Relaxed structures: Al0.1875Ga0.8125N/In0.125Al0.375Ga0.5N on Al0.1875Ga0.8125N(10−10)

Each layer is strained to the substrate's lattice, and an alloy is one quasirandom cell.

Bulk In0.125Al0.375Ga0.5N, strained in its (10-10) plane (6 Al, 8 Ga, 2 In and 16 N atoms), relaxed in r2SCAN+rVV10:
32
Lattice="10.284 0 0 0 6.334 0 0 -3.167 5.5634" pbc="T T T"
N 5.793 4.63 0.844
N 0.738 1.553 0.901
Ga 3.762 1.591 0.929
Ga 9.081 1.605 0.938
Ga 3.837 4.733 0.913
Al 9.007 4.736 0.916
N 0.611 4.768 0.931
N 5.677 1.722 1.007
Al 1.261 -0.019 1.844
N 3.161 -0.023 1.848
N 8.552 -0.026 1.847
In 6.436 0.005 1.871
Ga 1.261 3.176 1.863
N 3.185 3.181 1.869
Al 6.414 3.17 1.854
N 8.353 3.201 1.879
N 5.793 3.047 3.626
N 0.738 -0.03 3.683
Ga 3.762 0.007 3.711
Ga 9.081 0.021 3.719
Ga 3.837 3.15 3.694
N 0.611 3.185 3.712
Al 9.007 3.152 3.698
N 5.677 0.139 3.789
Al 1.261 -1.603 4.625
N 3.161 -1.607 4.63
N 8.552 -1.609 4.629
Ga 1.261 1.593 4.645
Al 6.414 1.586 4.635
In 6.436 -1.578 4.653
N 3.185 1.598 4.651
N 8.353 1.617 4.661

A superlattice of the two layers (18 Al, 42 Ga, 4 In and 64 N atoms), relaxed in r2SCAN:
128
Lattice="10.284 0 0 0 6.334 0 0 0 22.0916" pbc="T T T"
N 0.736 1.591 0.901
Ga 3.773 1.589 0.941
Ga 9.061 1.588 0.904
N 0.664 4.75 0.934
Ga 3.839 4.757 0.912
N 5.807 4.785 0.869
Ga 8.989 4.76 0.868
N 5.702 1.587 1.094
N 8.368 0.012 1.807
Al 1.28 3.177 1.811
N 8.353 3.17 1.796
Al 1.265 6.332 1.81
N 3.147 6.32 1.835
N 3.172 3.192 1.876
Ga 6.397 3.203 1.859
Ga 6.416 6.329 1.877
N 0.662 0.005 3.605
Ga 8.997 0.004 3.649
N 0.655 3.169 3.599
Ga 8.995 3.172 3.638
Ga 3.83 0 3.655
Al 3.827 3.177 3.654
N 5.724 3.191 3.677
N 5.779 6.325 3.689
N 3.23 1.623 4.547
Ga 1.279 1.59 4.561
Ga 6.401 1.596 4.571
N 8.359 1.591 4.57
N 3.224 4.72 4.556
Ga 1.277 4.751 4.56
Ga 6.408 4.75 4.596
N 8.364 4.752 4.572
N 0.684 1.582 6.433
Ga 3.819 1.585 6.405
N 5.771 1.582 6.401
Ga 9.006 1.582 6.408
N 0.686 4.755 6.433
Ga 3.815 4.753 6.408
N 5.767 4.757 6.412
Ga 9.01 4.756 6.406
Al 1.277 0.001 7.313
Ga 6.405 0.001 7.326
Al 1.263 3.168 7.31
N 3.148 3.168 7.312
Ga 6.419 3.17 7.293
N 8.368 3.172 7.323
N 8.354 6.333 7.333
N 3.174 0.002 7.356
N 0.664 3.167 9.106
Ga 3.834 3.168 9.131
N 5.781 3.173 9.097
N 0.657 6.331 9.098
Al 3.829 6.33 9.136
Ga 8.998 3.173 9.162
N 5.73 6.325 9.151
Ga 8.998 6.325 9.17
N 3.23 1.547 10.026
Ga 6.406 1.599 10.016
Ga 6.414 4.729 10.046
N 3.226 4.784 10.036
Ga 1.284 1.578 10.052
N 8.363 1.584 10.083
N 8.38 4.748 10.142
Ga 1.277 4.753 10.062
N 5.756 1.723 11.807
N 0.694 1.551 11.917
Ga 3.821 1.591 11.877
Ga 9.035 1.603 11.913
N 5.758 4.605 11.857
Ga 3.823 4.734 11.887
Al 9.031 4.727 11.928
N 0.638 4.77 11.915
In 6.439 0.015 12.783
Al 6.43 3.142 12.791
Ga 1.268 3.168 12.842
N 3.195 3.161 12.825
Al 1.271 6.32 12.825
N 3.175 6.329 12.81
N 8.552 6.298 12.829
N 8.359 3.199 12.87
N 5.797 3.016 14.561
Ga 3.78 0.005 14.672
Ga 9.086 0.014 14.69
N 5.697 0.134 14.72
Ga 3.845 3.139 14.652
Al 9.017 3.146 14.673
N 0.622 3.184 14.69
N 0.746 6.299 14.659
Ga 1.271 1.589 15.613
N 3.195 1.592 15.615
Al 6.425 1.575 15.591
N 8.362 1.611 15.624
Al 1.276 4.729 15.596
N 3.178 4.723 15.589
In 6.437 4.738 15.588
N 8.555 4.717 15.592
N 5.802 1.466 17.365
Ga 3.848 1.565 17.437
Al 9.014 1.567 17.433
N 0.746 4.717 17.43
N 0.62 1.602 17.46
Ga 3.781 4.755 17.454
Ga 9.085 4.764 17.456
N 5.698 4.875 17.523
Ga 1.271 0.008 18.385
N 3.194 0.013 18.391
Al 6.424 0.002 18.367
N 8.361 0.033 18.382
Al 1.275 3.148 18.369
N 3.178 3.143 18.379
N 8.551 3.134 18.357
In 6.435 3.164 18.429
N 5.795 6.226 20.137
N 0.619 0.022 20.236
N 0.744 3.138 20.203
Ga 3.772 3.173 20.246
Ga 9.084 3.181 20.22
Ga 3.844 6.323 20.216
Al 9.013 6.327 20.188
N 5.689 3.293 20.37
Al 1.265 1.569 21.15
N 8.553 1.553 21.124
N 8.339 4.788 21.098
N 3.17 1.563 21.166
In 6.439 1.563 21.235
Ga 1.272 4.762 21.159
N 3.197 4.769 21.173
Al 6.413 4.782 21.164
